Relaxed surfaces of SrPtAl4 (Pmma)

Miller indices refer to the conventional cell with roughly a = 8.0 Å, b = 4.1 Å, c = 7.2 Å. A slab's termination, or an adsorbate's site, needn't be the most stable one. Unless it was free, the lattice is the bulk crystal's, which may come from another functional.

A (001) slab (16 Al, 4 Pt and 4 Sr atoms), relaxed in r2SCAN:
24
Lattice="4.1418 0 0 0 7.861 0 0 0 28.6758" pbc="T T F"
Sr 0 1.965 7.612
Al 2.071 4.441 8.518
Al 2.071 7.351 8.518
Pt 0 5.896 9.273
Al 2.071 1.965 10.22
Al 0 0.024 10.591
Al 0 3.907 10.591
Al 2.071 5.896 10.989
Pt 0 1.965 12.021
Al 2.071 0.492 12.659
Al 2.071 3.438 12.659
Sr 0 5.896 13.559
Sr 0 1.965 15.116
Al 2.071 4.423 16.016
Al 2.071 7.369 16.016
Pt 0 5.896 16.655
Al 2.071 1.965 17.687
Al 0 3.954 18.085
Al 0 7.837 18.085
Al 2.071 5.896 18.456
Pt 0 1.965 19.403
Al 2.071 0.51 20.158
Al 2.071 3.42 20.158
Sr 0 5.896 21.064

A (101) slab (32 Al, 8 Pt and 8 Sr atoms), relaxed in r2SCAN:
48
Lattice="8.2835 0 0 0 10.7989 0 0 0 26.1795" pbc="T T F"
Al 0 8.052 7.858
Sr 0 0.624 8.377
Sr 4.142 0.439 8.484
Al 2.05 6.249 8.745
Al 6.234 6.249 8.745
Al 2.074 3.345 9.175
Al 6.21 3.345 9.175
Al 2.037 8.906 9.555
Al 6.247 8.906 9.555
Pt 4.142 7.486 9.889
Al 0 5.009 10.166
Al 4.142 5.107 10.227
Pt 0 7.383 10.316
Pt 4.142 2.745 10.737
Pt 0 2.687 10.789
Al 2.077 1.19 11.18
Al 6.207 1.19 11.18
Al 2.129 6.795 11.512
Al 6.155 6.795 11.512
Al 2.074 3.942 11.96
Al 6.209 3.942 11.96
Sr 4.142 9.525 12.318
Sr 0 9.656 12.285
Al 4.142 2.175 13.054
Al 0 2.255 13.125
Sr 4.142 5.574 13.894
Sr 0 5.704 13.861
Al 2.067 0.489 14.219
Al 6.216 0.489 14.219
Al 2.013 8.434 14.668
Al 6.271 8.434 14.668
Al 2.065 3.241 15
Al 6.218 3.241 15
Pt 0 1.686 15.442
Pt 4.142 1.744 15.391
Pt 4.142 7.846 15.863
Al 0 10.122 15.953
Al 4.142 10.221 16.013
Pt 0 7.744 16.291
Al 2.105 6.324 16.624
Al 6.179 6.324 16.624
Al 2.068 1.085 17.004
Al 6.216 1.085 17.004
Al 2.092 8.98 17.435
Al 6.191 8.98 17.435
Sr 0 3.992 17.695
Sr 4.142 3.806 17.802
Al 4.142 7.178 18.321

A (102) slab (64 Al, 16 Pt and 16 Sr atoms), relaxed in r2SCAN with the first 38 atoms held:
96
Lattice="8.2835 0 0 0 17.3782 0 0 0 28.7969" pbc="T T F"
Al 2.071 9.442 12.322
Al 6.213 9.442 12.322
Pt 0 11.066 12.336
Pt 4.142 11.066 12.336
Sr 0 6.836 12.58
Sr 4.142 6.836 12.58
Al 0 13.421 12.724
Al 4.142 13.421 12.724
Sr 0 2.627 12.868
Sr 4.142 2.627 12.868
Al 2.071 0.022 13.126
Al 6.213 0.022 13.126
Pt 0 15.776 13.112
Pt 4.142 15.776 13.112
Al 2.071 11.818 13.933
Al 6.213 11.818 13.933
Al 2.071 4.978 14.424
Al 6.213 4.978 14.424
Al 0 9.865 14.398
Al 4.142 9.865 14.398
Al 2.071 14.752 14.373
Al 6.213 14.752 14.373
Al 2.071 7.912 14.864
Al 6.213 7.912 14.864
Al 2.071 2.33 15.671
Al 6.213 2.33 15.671
Pt 0 3.954 15.685
Pt 4.142 3.954 15.685
Sr 0 17.103 15.929
Sr 4.142 17.103 15.929
Al 0 6.309 16.073
Al 4.142 6.309 16.073
Sr 0 12.894 16.217
Sr 4.142 12.894 16.217
Pt 0 8.664 16.461
Pt 4.142 8.664 16.461
Al 2.071 10.288 16.475
Al 6.213 10.288 16.475
Al 4.142 6.747 7.779
Al 2.078 2.017 7.932
Al 6.205 2.017 7.932
Al 2.1 4.811 8.133
Al 6.183 4.811 8.133
Al 2.054 16.64 8.876
Al 6.229 16.64 8.876
Pt 4.142 0.819 8.999
Pt 0 0.904 9.002
Sr 0 14.023 9.105
Sr 4.142 14.075 9.112
Al 4.142 3.192 9.278
Al 0 3.288 9.318
Sr 4.142 9.729 9.429
Sr 0 9.551 9.456
Pt 0 5.643 9.649
Al 2.124 7.053 9.71
Al 6.16 7.053 9.71
Pt 4.142 5.415 10.006
Al 2.053 1.533 10.629
Al 6.231 1.533 10.629
Al 2.017 4.451 10.963
Al 6.267 4.451 10.963
Al 2.063 12.084 11.004
Al 6.22 12.084 11.004
Al 0 16.957 11.008
Al 4.142 16.961 11.03
Al 2.062 15.029 11.515
Al 6.222 15.029 11.515
Al 2.08 4.701 17.282
Al 6.203 4.701 17.282
Al 0 2.769 17.766
Al 4.142 2.773 17.789
Al 2.079 7.646 17.793
Al 6.205 7.646 17.793
Al 2.125 15.279 17.834
Al 6.159 15.279 17.834
Al 2.089 0.819 18.168
Al 6.194 0.819 18.168
Pt 0 14.315 18.791
Al 2.018 12.677 19.087
Al 6.266 12.677 19.087
Pt 4.142 14.087 19.148
Sr 4.142 10.179 19.341
Sr 0 10.001 19.368
Al 4.142 16.442 19.478
Al 0 16.538 19.519
Sr 0 5.655 19.685
Sr 4.142 5.707 19.692
Pt 4.142 1.448 19.795
Pt 0 1.533 19.798
Al 2.088 3.09 19.921
Al 6.196 3.09 19.921
Al 2.041 14.919 20.664
Al 6.242 14.919 20.664
Al 2.064 0.334 20.865
Al 6.22 0.334 20.865
Al 0 12.983 21.018

A (211) slab (32 Al, 8 Pt and 8 Sr atoms), relaxed in r2SCAN:
48
Lattice="8.4838 0 0 4.044 10.6798 0 0 0 25.2422" pbc="T T F"
Al 9.014 3.458 7.789
Pt 7.561 1.458 8.059
Sr 2.643 6.275 8.149
Al 6.281 3.445 8.263
Al 5.137 0.788 8.416
Al 11.24 9.68 8.366
Al 8.471 8.586 8.506
Sr 1.889 0.377 8.671
Al 7.864 5.876 8.747
Al 5.822 7.725 8.975
Al 3.652 3.182 9.437
Pt 5.321 5.254 9.5
Al 7.21 0.99 10.433
Pt 9.637 9.594 10.522
Sr 8.981 3.787 11.032
Al 9.276 7.108 11.02
Al 7.152 9.016 11.14
Al 4.4 0.898 11.171
Al 6.51 6.205 11.338
Al 5.769 3.401 11.366
Al 3.625 5.309 11.455
Sr 3.931 8.608 11.54
Pt 3.235 2.8 12.072
Al 1.63 0.726 12.172
Al 9.271 9.292 13.07
Pt 7.667 7.218 13.17
Sr 6.971 1.41 13.702
Al 7.276 4.709 13.787
Al 4.392 3.813 13.904
Al 5.132 6.618 13.876
Al 3.749 1.002 14.103
Al 6.502 9.12 14.071
Al 1.625 2.91 14.222
Sr 10.404 6.231 14.21
Pt 1.265 0.424 14.72
Al 3.692 9.028 14.809
Pt 5.581 4.764 15.742
Al 7.249 6.836 15.805
Al 5.08 2.293 16.267
Al 3.038 4.142 16.495
Sr 9.012 9.641 16.571
Al 2.431 1.432 16.736
Al 5.764 9.23 16.827
Al 8.145 0.338 16.876
Al 4.62 6.573 16.98
Sr 8.258 3.743 17.093
Pt 3.341 8.56 17.183
Al 10.371 6.56 17.454
